Relaxed point defects in HfO2 (P21/c)

Each is one defect in a periodic cell, named by the atoms that it adds and removes. Nearby atoms may have rearranged, and its site needn't be the most stable one. Unless it was free, the lattice is the bulk crystal's, which may come from another functional.

Sc in place of one Hf atom (Hf47O96Sc, charge -1), relaxed in r2SCAN:
144
Lattice="-4.2497 10.3618 -5.2184 -4.2497 -10.3618 -5.2184 -6.8444 0 10.4574" pbc="T T T"
Sc -7.586 0.205 -8.904
O -8.726 -1.373 -7.697
O -6.86 -4.313 -7.027
O -6.846 0.881 -6.991
Hf -10.24 -0.212 -6.753
Hf -8.041 -2.809 -6.309
Hf -8.035 2.354 -6.317
O -6.322 -1.73 -6.017
O -6.317 3.466 -6.02
O -4.526 -9.076 -5.37
O -4.49 -3.924 -5.339
O -9.606 1.25 -5.316
O -4.481 1.258 -5.335
O -4.49 6.425 -5.338
O -9.117 -1.258 -5.09
O -7.294 -3.463 -4.408
O -7.299 1.724 -4.4
O -7.294 6.899 -4.413
Hf -5.555 -7.583 -4.13
Hf -10.687 -2.374 -4.13
Hf -5.577 -2.375 -4.134
Hf -5.577 2.801 -4.137
Hf -5.562 8.001 -4.133
Hf -8.46 -4.969 -3.689
Hf -3.354 -4.964 -3.697
Hf -8.471 0.218 -3.686
Hf -3.351 0.213 -3.696
Hf -8.465 5.398 -3.694
Hf -3.352 5.392 -3.7
O -6.746 -6.058 -3.41
O -11.86 -0.872 -3.406
O -6.753 -0.871 -3.409
O -6.751 4.308 -3.412
O -4.961 -9.011 -2.692
O -10.035 -3.85 -2.72
O -4.923 -3.848 -2.726
O -10.039 1.335 -2.713
O -4.926 1.328 -2.727
O -4.921 6.493 -2.733
O -4.426 -6.508 -2.494
O -9.553 -1.338 -2.481
O -4.443 -1.336 -2.491
O -9.55 3.844 -2.485
O -4.439 3.839 -2.493
O -7.724 -4.316 -1.797
O -2.609 -4.309 -1.805
O -12.835 0.864 -1.798
O -7.728 0.866 -1.792
O -2.618 0.866 -1.805
O -7.724 6.045 -1.799
Hf -6.002 -5.405 -1.525
Hf -11.123 -0.222 -1.51
Hf -6.009 -0.219 -1.52
Hf -6.004 4.96 -1.525
Hf -8.903 -2.814 -1.076
Hf -3.784 -2.808 -1.081
Hf -8.903 2.372 -1.073
Hf -3.781 2.371 -1.083
Hf -8.894 7.553 -1.076
O -7.182 -6.904 -0.799
O -12.293 -1.728 -0.794
O -7.185 -1.725 -0.8
O -2.088 -1.711 -0.807
O -7.183 3.458 -0.799
O -2.076 3.465 -0.807
O -7.183 8.638 -0.798
O -10.462 -3.936 -0.11
O -5.357 -3.927 -0.114
O -10.465 1.25 -0.106
O -5.359 1.255 -0.116
O -10.467 6.437 -0.106
O -5.355 6.433 -0.116
O -9.983 -6.441 0.13
O -4.874 -6.435 0.12
O -9.981 -1.259 0.129
O -4.877 -1.257 0.12
O -9.98 3.926 0.127
O -4.873 3.924 0.122
O -8.155 -8.64 0.812
O -13.272 -3.468 0.82
O -8.157 -3.463 0.815
O -13.268 1.747 0.805
O -8.156 1.719 0.816
O -3.053 1.724 0.809
O -8.155 6.898 0.814
Hf -6.434 -7.554 1.091
Hf -11.557 -2.368 1.108
Hf -6.44 -2.376 1.09
Hf -11.574 2.799 1.092
Hf -6.439 2.806 1.09
Hf -9.335 -4.967 1.539
Hf -9.334 0.213 1.538
Hf -4.218 0.217 1.529
Hf -9.338 5.396 1.54
O -7.611 -6.047 1.81
O -12.693 -0.887 1.835
O -7.61 -0.87 1.811
O -2.512 -0.87 1.8
O -12.724 4.325 1.819
O -7.615 4.31 1.812
O -10.9 -3.849 2.51
O -5.783 -3.846 2.497
O -10.89 1.336 2.507
O -5.791 1.335 2.497
O -10.903 6.52 2.507
O -10.42 -6.516 2.741
O -10.387 -1.339 2.746
O -5.304 -1.34 2.733
O -10.417 3.848 2.747
O -5.303 3.844 2.733
O -10.411 9.029 2.729
O -8.586 -4.309 3.426
O -8.583 0.87 3.428
O -3.486 0.862 3.422
O -8.591 6.048 3.429
Hf -11.988 -5.404 3.715
Hf -6.868 -5.398 3.704
Hf -12.007 -0.22 3.696
Hf -6.868 -0.219 3.702
Hf -11.987 4.962 3.714
Hf -6.874 4.962 3.705
Hf -9.765 -2.806 4.149
Hf -9.766 2.37 4.148
Hf -4.648 2.369 4.14
Hf -9.765 -8.002 4.168
Hf -9.775 7.565 4.156
O -8.041 -6.894 4.415
O -8.042 -1.721 4.426
O -8.045 3.457 4.426
O -6.217 1.253 5.108
O -5.732 -1.257 5.343
O -10.875 9.082 5.321
O -10.851 -6.428 5.353
O -10.851 -1.263 5.358
O -10.847 3.918 5.355
O -9.021 -3.457 6.041
O -9.017 1.716 6.04
Hf -7.303 -2.37 6.318
Hf -7.3 2.803 6.319
Hf -5.079 0.216 6.752
O -8.478 -0.872 7.037
O -8.478 4.304 7.04
O -6.645 1.327 7.714
Hf -7.727 -0.214 8.945

Sc in place of one Hf atom (Hf47O96Sc, charge +1), loosely relaxed in r2SCAN:
144
Lattice="-4.2497 10.3618 -5.2184 -4.2497 -10.3618 -5.2184 -6.8444 0 10.4574" pbc="T T T"
Sc -7.702 0.035 -8.925
O -9.165 1.331 -7.867
O -8.718 -1.36 -7.686
O -6.596 1.206 -7.332
O -6.856 -4.285 -7.029
Hf -10.273 -0.214 -6.725
Hf -8.05 -2.806 -6.293
Hf -8.107 2.444 -6.299
O -6.368 -1.604 -6.005
O -6.366 3.526 -5.996
O -4.473 1.232 -5.355
O -4.349 -9.091 -5.337
O -4.494 -3.926 -5.339
O -9.619 1.268 -5.301
O -4.5 6.417 -5.326
O -9.131 -1.253 -5.085
O -7.216 1.578 -4.593
O -7.276 -3.467 -4.43
O -7.305 6.867 -4.415
Hf -5.578 2.79 -4.162
Hf -5.538 -7.579 -4.112
Hf -10.694 -2.365 -4.114
Hf -5.58 -2.359 -4.13
Hf -5.606 7.963 -4.129
Hf -8.461 -4.965 -3.696
Hf -3.345 -4.953 -3.693
Hf -8.468 0.209 -3.691
Hf -3.348 0.209 -3.69
Hf -8.479 5.384 -3.666
Hf -3.367 5.386 -3.698
O -6.748 -6.072 -3.41
O -11.872 -0.859 -3.379
O -6.773 -0.902 -3.375
O -6.79 4.235 -3.382
O -10.032 -3.846 -2.722
O -4.93 -3.834 -2.725
O -10.039 1.326 -2.698
O -4.912 1.33 -2.734
O -4.933 6.495 -2.724
O -4.445 -6.481 -2.496
O -9.559 -1.326 -2.473
O -4.443 -1.327 -2.495
O -9.58 3.834 -2.458
O -4.436 3.841 -2.492
O -7.724 -4.297 -1.811
O -2.613 -4.29 -1.813
O -7.696 0.917 -1.843
O -2.587 0.879 -1.81
O -7.717 6.047 -1.802
O -12.878 0.876 -1.713
Hf -6.031 -5.385 -1.525
Hf -11.137 -0.209 -1.49
Hf -6.005 -0.217 -1.517
Hf -6.004 4.946 -1.518
Hf -8.902 -2.797 -1.075
Hf -3.805 -2.808 -1.084
Hf -8.896 2.366 -1.066
Hf -3.768 2.372 -1.083
Hf -8.903 7.536 -1.073
O -7.194 -6.884 -0.769
O -12.307 -1.725 -0.785
O -7.193 -1.705 -0.776
O -2.107 -1.709 -0.795
O -7.193 3.469 -0.774
O -2.04 3.453 -0.792
O -7.197 8.64 -0.779
O -12.364 3.35 -0.641
O -10.461 -3.923 -0.111
O -5.366 -3.939 -0.103
O -10.488 1.265 -0.073
O -5.333 1.26 -0.115
O -10.473 6.419 -0.095
O -5.353 6.435 -0.111
O -4.87 -6.455 0.129
O -9.983 -6.432 0.126
O -9.988 -1.255 0.135
O -4.875 -1.261 0.126
O -4.86 3.92 0.121
O -9.992 3.919 0.155
O -8.166 -8.648 0.835
O -13.278 -3.475 0.814
O -8.147 -3.477 0.82
O -8.139 1.701 0.803
O -2.997 1.691 0.8
O -8.155 6.904 0.82
Hf -6.458 -7.569 1.114
Hf -11.569 -2.382 1.093
Hf -6.428 -2.388 1.103
Hf -6.427 2.807 1.095
Hf -11.474 2.838 1.207
Hf -9.33 -4.954 1.526
Hf -9.292 0.203 1.533
Hf -4.212 0.214 1.528
Hf -9.314 5.413 1.548
O -13.343 1.757 1.738
O -7.597 -0.888 1.825
O -2.507 -0.883 1.826
O -7.612 4.304 1.818
O -12.686 4.367 1.825
O -7.66 -6.106 1.886
O -12.707 -0.898 1.853
O -5.812 -3.882 2.523
O -10.891 -3.849 2.506
O -10.818 1.326 2.523
O -5.779 1.328 2.496
O -10.89 6.524 2.519
O -10.444 -6.505 2.71
O -5.29 -1.355 2.738
O -5.295 3.845 2.732
O -10.416 9.034 2.742
O -10.38 -1.341 2.756
O -10.407 3.844 2.757
O -8.556 0.858 3.435
O -3.479 0.876 3.425
O -8.581 6.049 3.428
O -8.607 -4.363 3.459
Hf -12.013 -5.379 3.715
Hf -11.889 -0.268 3.681
Hf -6.851 -0.227 3.712
Hf -12.001 4.981 3.726
Hf -6.859 4.971 3.699
Hf -6.904 -5.444 3.753
Hf -9.853 -7.928 4.035
Hf -4.653 2.374 4.145
Hf -9.743 -2.826 4.161
Hf -9.74 2.354 4.159
Hf -9.773 7.548 4.152
O -8.03 -1.738 4.428
O -8.042 3.464 4.422
O -6.212 1.254 5.111
O -10.84 -1.276 5.347
O -10.907 9.037 5.318
O -10.816 -6.451 5.353
O -5.729 -1.261 5.356
O -10.862 3.9 5.355
O -9.021 -3.453 6.044
O -9.019 1.71 6.035
Hf -7.297 -2.376 6.324
Hf -7.321 2.814 6.29
Hf -5.089 0.204 6.765
O -8.492 4.31 7.043
O -8.477 -0.88 7.054
O -6.665 1.344 7.698
Hf -7.734 -0.236 8.94

V in place of one Hf atom (Hf23O48V, charge -3, atomic moments summing to 3.5 μB), loosely relaxed in r2SCAN:
72
Lattice="5.9795 -5.1809 -5.2321 5.9795 5.1809 -5.2321 3.3849 0 10.4436" pbc="T T T"
O 8.448 0.849 -7.015
Hf 10.218 -0.204 -6.786
Hf 7.296 -2.854 -6.285
Hf 7.281 2.406 -6.307
O 9.024 -1.725 -6.053
O 10.851 1.236 -5.341
O 6.196 3.923 -5.174
O 11.334 -1.262 -5.116
O 6.229 -1.231 -5.108
O 8.019 -3.432 -4.427
O 8.036 1.743 -4.414
Hf 9.706 -2.397 -4.164
Hf 9.782 2.82 -4.145
Hf 6.868 0.226 -3.711
Hf 11.98 0.212 -3.708
O 8.6 -0.839 -3.432
O 5.224 -3.827 -2.689
O 5.301 1.323 -2.746
O 10.4 1.339 -2.739
O 5.82 -1.336 -2.51
O 10.9 -1.33 -2.504
O 5.761 3.793 -2.475
O 12.698 0.845 -1.815
O 2.513 0.851 -1.823
O 7.604 0.856 -1.8
O 7.643 -4.308 -1.712
Hf 4.225 -0.236 -1.549
Hf 9.341 -0.218 -1.526
Hf 14.466 -0.192 -1.534
Hf 6.445 -2.835 -1.109
Hf 6.431 2.371 -1.085
O 3.063 -1.746 -0.831
O 8.172 -1.73 -0.821
O 8.165 3.431 -0.823
O 4.863 1.241 -0.135
O 9.962 1.255 -0.117
O 5.372 -1.255 0.092
O 10.479 -1.248 0.111
O 7.157 -3.423 0.836
O 7.171 1.737 0.816
O 12.274 1.74 0.808
Hf 8.909 -2.379 1.078
Hf 8.904 2.817 1.075
Hf 6.006 0.213 1.523
Hf 11.101 0.228 1.533
V 0.96 0.142 1.715
O 2.711 -0.885 1.81
O 12.831 -0.855 1.78
O 7.754 -0.839 1.779
O 7.734 4.333 1.781
O 9.579 -3.874 2.438
O 4.442 1.344 2.478
O 9.523 1.348 2.502
O 10.043 -1.355 2.724
O 5.01 -1.343 2.71
O 10.057 3.85 2.694
O 6.747 0.868 3.415
Hf 3.357 -0.229 3.669
Hf 8.471 -0.23 3.69
Hf 5.576 -2.808 4.14
Hf 5.576 2.377 4.127
O 7.268 -1.693 4.409
O 7.283 3.473 4.393
O 8.985 -3.8 4.949
O 4.024 1.263 5.094
O 9.112 1.258 5.103
O 4.496 -1.252 5.325
O 6.336 1.741 6.02
Hf 8.076 -2.432 6.289
Hf 8.071 2.861 6.285
Hf 5.168 0.218 6.712
O 6.888 -0.874 7.005

V in place of one Hf atom (Hf23O48V, charge -2, atomic moments summing to 2.7 μB), loosely relaxed in r2SCAN:
72
Lattice="5.9795 -5.1809 -5.2321 5.9795 5.1809 -5.2321 3.3849 0 10.4436" pbc="T T T"
O 8.452 0.85 -7.018
Hf 10.222 -0.206 -6.778
Hf 7.306 -2.854 -6.281
Hf 7.29 2.408 -6.308
O 9.024 -1.724 -6.048
O 10.858 1.238 -5.334
O 6.194 3.917 -5.184
O 11.337 -1.263 -5.112
O 6.226 -1.233 -5.112
O 8.019 -3.435 -4.43
O 8.035 1.74 -4.419
Hf 9.7 -2.4 -4.167
Hf 9.772 2.819 -4.143
Hf 6.868 0.225 -3.713
Hf 11.975 0.21 -3.708
O 8.597 -0.843 -3.429
O 5.221 -3.826 -2.683
O 5.302 1.322 -2.749
O 10.403 1.338 -2.731
O 5.818 -1.334 -2.507
O 10.892 -1.329 -2.493
O 5.76 3.796 -2.477
O 2.514 0.853 -1.828
O 7.608 0.868 -1.808
O 12.71 0.866 -1.827
O 7.651 -4.287 -1.725
Hf 4.225 -0.236 -1.546
Hf 9.329 -0.215 -1.531
Hf 14.473 -0.192 -1.532
Hf 6.437 -2.834 -1.112
Hf 6.421 2.374 -1.095
O 3.066 -1.746 -0.827
O 8.161 -1.715 -0.81
O 8.155 3.448 -0.816
O 4.871 1.243 -0.134
O 9.976 1.258 -0.124
O 5.372 -1.258 0.101
O 10.469 -1.249 0.118
O 7.17 -3.445 0.825
O 7.182 1.72 0.802
O 12.282 1.725 0.801
Hf 8.903 -2.382 1.076
Hf 8.898 2.817 1.072
Hf 6.005 0.213 1.516
Hf 11.118 0.221 1.535
V 0.959 0.144 1.71
O 2.706 -0.888 1.812
O 7.736 -0.863 1.795
O 12.823 -0.868 1.793
O 7.72 4.309 1.797
O 9.581 -3.873 2.432
O 4.452 1.335 2.48
O 9.541 1.345 2.485
O 4.992 -1.34 2.725
O 10.023 -1.349 2.727
O 10.054 3.848 2.685
O 6.765 0.889 3.399
Hf 3.337 -0.221 3.663
Hf 8.47 -0.226 3.698
Hf 5.584 -2.806 4.138
Hf 5.584 2.379 4.129
O 7.262 -1.681 4.42
O 7.265 3.499 4.412
O 8.987 -3.797 4.944
O 4.031 1.266 5.088
O 9.115 1.259 5.092
O 4.484 -1.253 5.324
O 6.348 1.726 6.008
Hf 8.088 -2.434 6.298
Hf 8.077 2.864 6.289
Hf 5.178 0.217 6.716
O 6.883 -0.886 7.012

V in place of one Hf atom (Hf47O96V, charge +1), relaxed in r2SCAN:
144
Lattice="-4.2497 10.3618 -5.2184 -4.2497 -10.3618 -5.2184 -6.8444 0 10.4574" pbc="T T T"
V -7.473 0.282 -8.915
O -9.052 1.252 -8.034
O -8.717 -1.381 -7.657
O -6.896 0.828 -7.107
O -6.862 -4.311 -7.015
Hf -10.243 -0.242 -6.742
Hf -8.044 -2.814 -6.284
Hf -8.041 2.371 -6.316
O -6.321 -1.715 -6.021
O -6.317 3.439 -6.029
O -4.48 -9.052 -5.361
O -9.599 1.262 -5.366
O -4.495 -3.926 -5.329
O -4.504 1.248 -5.338
O -4.475 6.476 -5.32
O -9.124 -1.257 -5.069
O -7.272 1.681 -4.452
O -7.288 -3.462 -4.392
O -7.273 6.909 -4.387
Hf -5.564 -7.576 -4.141
Hf -10.69 -2.372 -4.111
Hf -5.576 -2.381 -4.114
Hf -5.583 2.804 -4.123
Hf -5.546 8.024 -4.077
Hf -8.463 -4.97 -3.677
Hf -3.36 -4.968 -3.685
Hf -8.464 0.211 -3.687
Hf -3.35 0.211 -3.677
Hf -8.466 5.407 -3.679
Hf -3.364 5.397 -3.68
O -6.748 -6.059 -3.403
O -11.879 -0.876 -3.38
O -6.747 -0.877 -3.395
O -6.764 4.292 -3.4
O -4.912 -3.855 -2.712
O -10.038 -3.847 -2.7
O -10.034 1.329 -2.726
O -4.921 1.331 -2.719
O -4.927 6.493 -2.71
O -4.457 -6.548 -2.487
O -9.557 -1.333 -2.469
O -4.428 -1.339 -2.47
O -9.565 3.845 -2.47
O -4.44 3.844 -2.483
O -7.724 -4.309 -1.786
O -2.604 -4.314 -1.792
O -12.845 0.888 -1.778
O -7.718 0.878 -1.801
O -2.608 0.875 -1.796
O -7.729 6.051 -1.787
Hf -6.011 -5.398 -1.513
Hf -11.125 -0.208 -1.511
Hf -6.002 -0.219 -1.507
Hf -6.011 4.964 -1.509
Hf -8.896 -2.803 -1.069
Hf -3.761 -2.801 -1.051
Hf -8.896 2.369 -1.079
Hf -3.79 2.376 -1.073
Hf -8.905 7.553 -1.065
O -7.193 -6.888 -0.779
O -12.301 -1.705 -0.764
O -7.187 -1.714 -0.781
O -2.01 -1.717 -0.767
O -7.193 3.463 -0.783
O -2.065 3.461 -0.797
O -7.192 8.651 -0.777
O -10.494 -3.9 -0.086
O -5.34 -3.921 -0.101
O -10.486 1.265 -0.098
O -5.357 1.26 -0.102
O -10.476 6.431 -0.096
O -5.36 6.433 -0.095
O -9.997 -6.423 0.13
O -4.864 -6.441 0.126
O -4.868 -1.257 0.137
O -9.993 -1.25 0.141
O -9.997 3.923 0.15
O -4.875 3.921 0.131
O -8.157 -8.651 0.816
O -8.158 -3.468 0.821
O -8.169 1.719 0.821
O -3.033 1.71 0.808
O -8.162 6.905 0.825
O -13.279 -3.437 0.851
O -13.339 1.589 0.879
Hf -6.441 -7.554 1.093
Hf -11.553 -2.396 1.085
Hf -6.439 -2.374 1.105
Hf -11.512 2.829 1.125
Hf -6.445 2.809 1.103
Hf -9.331 -4.962 1.544
Hf -9.338 0.219 1.538
Hf -4.223 0.222 1.543
Hf -9.332 5.415 1.546
O -7.633 -6.073 1.845
O -7.64 -0.883 1.833
O -2.524 -0.881 1.832
O -12.889 -0.806 1.791
O -12.752 4.265 1.849
O -7.624 4.315 1.83
O -5.799 -3.853 2.513
O -10.9 -3.848 2.513
O -10.939 1.328 2.506
O -5.798 1.331 2.51
O -10.909 6.512 2.52
O -10.428 -6.517 2.738
O -10.522 -1.33 2.727
O -10.421 3.844 2.744
O -5.31 3.845 2.742
O -5.32 -1.333 2.754
O -10.429 9.035 2.797
O -8.603 -4.319 3.444
O -8.619 0.862 3.432
O -3.451 0.896 3.408
O -8.596 6.071 3.443
Hf -11.999 -5.394 3.719
Hf -6.888 -5.408 3.721
Hf -11.997 -0.213 3.745
Hf -6.886 -0.219 3.718
Hf -11.988 4.972 3.73
Hf -6.872 4.968 3.709
Hf -9.804 -7.973 4.108
Hf -4.648 2.369 4.145
Hf -9.779 -2.812 4.161
Hf -9.771 2.373 4.159
Hf -9.757 7.562 4.168
O -8.073 -1.718 4.443
O -8.061 3.465 4.428
O -8.076 -6.925 4.49
O -6.225 1.258 5.114
O -10.84 -6.435 5.36
O -10.853 -1.257 5.365
O -5.757 -1.259 5.373
O -10.867 3.934 5.359
O -10.801 9.269 5.502
O -9.028 -3.474 6.046
O -9.037 1.723 6.041
Hf -7.318 -2.373 6.338
Hf -7.317 2.812 6.309
Hf -5.085 0.217 6.763
O -8.485 4.316 7.043
O -8.479 -0.87 7.064
O -6.656 1.341 7.717
Hf -7.734 -0.188 8.965

V in place of one Hf atom (Hf47O96V, charge -1, atomic moments summing to 1.9 μB), relaxed in r2SCAN:
144
Lattice="-4.2497 10.3618 -5.2184 -4.2497 -10.3618 -5.2184 -6.8444 0 10.4574" pbc="T T T"
V -7.602 0.218 -8.865
O -8.696 -1.35 -7.709
O -6.86 0.889 -7.064
O -6.858 -4.312 -7.026
Hf -10.233 -0.212 -6.759
Hf -8.038 -2.803 -6.313
Hf -8.036 2.356 -6.328
O -6.323 -1.717 -6.02
O -6.315 3.462 -6.026
O -4.512 -9.094 -5.33
O -4.492 -3.924 -5.339
O -9.604 1.256 -5.326
O -4.49 1.257 -5.345
O -4.488 6.433 -5.338
O -9.115 -1.257 -5.096
O -7.29 -3.46 -4.409
O -7.286 1.706 -4.427
O -7.284 6.902 -4.412
Hf -5.547 -7.591 -4.127
Hf -10.688 -2.375 -4.133
Hf -5.575 -2.371 -4.135
Hf -5.575 2.8 -4.14
Hf -5.543 8.022 -4.13
Hf -8.456 -4.967 -3.689
Hf -3.355 -4.963 -3.697
Hf -8.471 0.218 -3.69
Hf -3.348 0.211 -3.695
Hf -8.461 5.403 -3.696
Hf -3.352 5.395 -3.698
O -6.744 -6.058 -3.41
O -11.86 -0.872 -3.409
O -6.752 -0.871 -3.408
O -6.75 4.304 -3.413
O -4.942 -9.035 -2.707
O -10.035 -3.849 -2.72
O -4.921 -3.847 -2.725
O -10.035 1.337 -2.718
O -4.922 1.329 -2.729
O -4.918 6.506 -2.729
O -4.43 -6.514 -2.493
O -9.551 -1.337 -2.484
O -4.439 -1.335 -2.488
O -9.552 3.846 -2.484
O -4.438 3.842 -2.491
O -7.723 -4.312 -1.797
O -2.609 -4.309 -1.805
O -12.829 0.865 -1.804
O -7.724 0.874 -1.8
O -2.612 0.867 -1.801
O -7.722 6.046 -1.8
Hf -6.004 -5.402 -1.525
Hf -11.122 -0.221 -1.512
Hf -6.009 -0.218 -1.52
Hf -6.002 4.962 -1.524
Hf -8.906 -2.812 -1.074
Hf -3.777 -2.806 -1.075
Hf -8.904 2.377 -1.073
Hf -3.778 2.37 -1.082
Hf -8.894 7.552 -1.076
O -7.183 -6.9 -0.798
O -12.287 -1.732 -0.8
O -7.186 -1.721 -0.798
O -2.073 -1.71 -0.803
O -7.183 3.463 -0.797
O -2.067 3.457 -0.806
O -7.18 8.637 -0.801
O -10.468 -3.931 -0.107
O -5.352 -3.924 -0.114
O -10.461 1.251 -0.109
O -5.357 1.256 -0.116
O -10.47 6.436 -0.107
O -5.352 6.435 -0.117
O -9.986 -6.439 0.132
O -4.871 -6.434 0.119
O -9.983 -1.257 0.13
O -4.876 -1.255 0.122
O -9.988 3.923 0.128
O -4.87 3.926 0.123
O -8.154 -8.639 0.811
O -13.273 -3.469 0.819
O -8.157 -3.464 0.815
O -13.276 1.711 0.818
O -8.153 1.718 0.813
O -3.05 1.722 0.81
O -8.156 6.896 0.814
Hf -6.435 -7.55 1.09
Hf -11.578 -2.352 1.105
Hf -6.441 -2.376 1.091
Hf -11.593 2.784 1.097
Hf -6.438 2.809 1.091
Hf -9.341 -4.964 1.542
Hf -9.333 0.216 1.534
Hf -4.218 0.218 1.532
Hf -9.342 5.394 1.539
O -7.615 -6.049 1.815
O -12.746 -0.863 1.811
O -7.614 -0.873 1.814
O -2.514 -0.873 1.806
O -12.728 4.324 1.821
O -7.619 4.309 1.814
O -10.904 -3.843 2.51
O -5.784 -3.846 2.497
O -10.889 1.334 2.505
O -5.791 1.335 2.5
O -10.906 6.521 2.506
O -10.421 -6.519 2.746
O -10.422 -1.33 2.737
O -5.306 -1.338 2.734
O -10.422 3.846 2.748
O -5.304 3.845 2.735
O -10.412 9.029 2.732
O -8.591 -4.309 3.43
O -8.585 0.87 3.426
O -3.48 0.868 3.421
O -8.595 6.048 3.429
Hf -11.985 -5.407 3.715
Hf -6.873 -5.402 3.708
Hf -12.018 -0.211 3.676
Hf -6.87 -0.219 3.704
Hf -11.985 4.964 3.713
Hf -6.877 4.965 3.706
Hf -9.773 -2.802 4.147
Hf -9.766 2.371 4.148
Hf -4.648 2.37 4.141
Hf -9.764 -8.021 4.186
Hf -9.774 7.571 4.157
O -8.05 -6.902 4.426
O -8.05 -1.719 4.425
O -8.046 3.457 4.429
O -6.219 1.254 5.113
O -5.735 -1.257 5.343
O -10.85 9.108 5.34
O -10.85 -6.431 5.359
O -10.851 -1.26 5.355
O -10.85 3.921 5.356
O -9.026 -3.456 6.038
O -9.021 1.717 6.041
Hf -7.306 -2.37 6.318
Hf -7.3 2.804 6.324
Hf -5.078 0.218 6.754
O -8.477 -0.873 7.043
O -8.48 4.304 7.041
O -6.649 1.326 7.728
Hf -7.717 -0.213 8.958

V in place of one Hf atom (Hf47O96V, atomic moments summing to 0.9 μB), loosely relaxed in r2SCAN:
144
Lattice="-4.2497 10.3618 -5.2184 -4.2497 -10.3618 -5.2184 -6.8444 0 10.4574" pbc="T T T"
V -7.51 0.285 -8.871
O -9.098 1.295 -7.977
O -8.691 -1.35 -7.691
O -6.86 0.873 -7.092
O -6.855 -4.309 -7.022
Hf -10.23 -0.224 -6.755
Hf -8.036 -2.805 -6.303
Hf -8.037 2.371 -6.317
O -6.32 -1.71 -6.016
O -6.313 3.449 -6.026
O -4.489 -9.087 -5.337
O -4.493 -3.925 -5.334
O -4.497 1.247 -5.343
O -9.597 1.263 -5.346
O -4.482 6.444 -5.332
O -9.119 -1.258 -5.085
O -7.288 -3.462 -4.405
O -7.275 1.688 -4.442
O -7.274 6.904 -4.4
Hf -5.554 -7.581 -4.132
Hf -10.687 -2.374 -4.122
Hf -5.574 -2.377 -4.122
Hf -5.575 2.798 -4.132
Hf -5.529 8.029 -4.112
Hf -8.459 -4.968 -3.684
Hf -3.357 -4.965 -3.693
Hf -8.465 0.212 -3.689
Hf -3.345 0.207 -3.684
Hf -8.458 5.405 -3.688
Hf -3.356 5.394 -3.689
O -6.745 -6.057 -3.406
O -11.867 -0.873 -3.396
O -6.749 -0.876 -3.4
O -6.753 4.296 -3.406
O -4.915 -3.852 -2.719
O -10.035 -3.849 -2.711
O -10.033 1.331 -2.721
O -4.918 1.327 -2.723
O -4.918 6.505 -2.719
O -4.442 -6.528 -2.486
O -9.554 -1.334 -2.476
O -4.434 -1.339 -2.479
O -9.559 3.845 -2.474
O -4.438 3.842 -2.487
O -7.724 -4.311 -1.791
O -2.605 -4.316 -1.801
O -12.839 0.874 -1.785
O -7.722 0.875 -1.8
O -2.604 0.867 -1.797
O -7.724 6.047 -1.793
Hf -6.007 -5.397 -1.518
Hf -11.123 -0.217 -1.511
Hf -6.005 -0.22 -1.513
Hf -6.004 4.961 -1.516
Hf -8.903 -2.808 -1.069
Hf -3.765 -2.807 -1.061
Hf -8.901 2.372 -1.073
Hf -3.78 2.37 -1.079
Hf -8.897 7.553 -1.072
O -7.185 -6.894 -0.787
O -12.293 -1.722 -0.785
O -7.186 -1.718 -0.788
O -2.042 -1.717 -0.79
O -7.187 3.461 -0.791
O -2.062 3.455 -0.8
O -7.179 8.645 -0.793
O -10.479 -3.917 -0.095
O -5.345 -3.922 -0.105
O -10.48 1.258 -0.1
O -5.354 1.256 -0.109
O -10.47 6.431 -0.102
O -5.352 6.436 -0.109
O -9.99 -6.433 0.133
O -4.867 -6.439 0.124
O -9.993 -1.254 0.138
O -4.87 -1.257 0.13
O -9.999 3.915 0.145
O -4.871 3.922 0.127
O -8.155 -8.645 0.816
O -13.269 -3.47 0.825
O -8.158 -3.468 0.819
O -8.161 1.716 0.816
O -3.037 1.717 0.811
O -8.157 6.9 0.817
O -13.33 1.659 0.863
Hf -6.439 -7.553 1.095
Hf -11.581 -2.369 1.097
Hf -6.44 -2.378 1.099
Hf -11.551 2.805 1.118
Hf -6.44 2.807 1.097
Hf -9.339 -4.964 1.543
Hf -9.335 0.216 1.537
Hf -4.215 0.219 1.538
Hf -9.334 5.403 1.544
O -7.625 -6.062 1.832
O -12.834 -0.857 1.814
O -7.625 -0.878 1.822
O -2.509 -0.875 1.816
O -12.743 4.286 1.832
O -7.62 4.31 1.82
O -5.79 -3.852 2.507
O -10.905 -3.844 2.509
O -10.913 1.33 2.503
O -5.79 1.332 2.506
O -10.909 6.514 2.513
O -10.422 -6.522 2.747
O -10.475 -1.328 2.733
O -5.309 -1.336 2.741
O -10.424 3.838 2.742
O -5.306 3.846 2.739
O -10.416 9.028 2.75
O -8.598 -4.319 3.438
O -8.6 0.863 3.43
O -3.459 0.885 3.414
O -8.595 6.058 3.432
Hf -11.99 -5.401 3.718
Hf -6.883 -5.41 3.718
Hf -12.002 -0.217 3.711
Hf -6.876 -0.22 3.71
Hf -11.985 4.964 3.72
Hf -6.877 4.967 3.709
Hf -9.79 -8.003 4.145
Hf -4.646 2.371 4.144
Hf -9.775 -2.809 4.153
Hf -9.769 2.367 4.154
Hf -9.773 7.571 4.164
O -8.059 -1.721 4.43
O -8.054 3.458 4.43
O -8.066 -6.924 4.465
O -6.219 1.254 5.114
O -10.844 -6.436 5.359
O -10.851 -1.263 5.36
O -5.742 -1.259 5.354
O -10.855 3.923 5.358
O -10.808 9.155 5.396
O -9.025 -3.469 6.04
O -9.026 1.717 6.04
Hf -7.311 -2.374 6.324
Hf -7.307 2.807 6.318
Hf -5.082 0.215 6.758
O -8.482 4.304 7.046
O -8.476 -0.876 7.054
O -6.65 1.334 7.727
Hf -7.715 -0.211 8.965
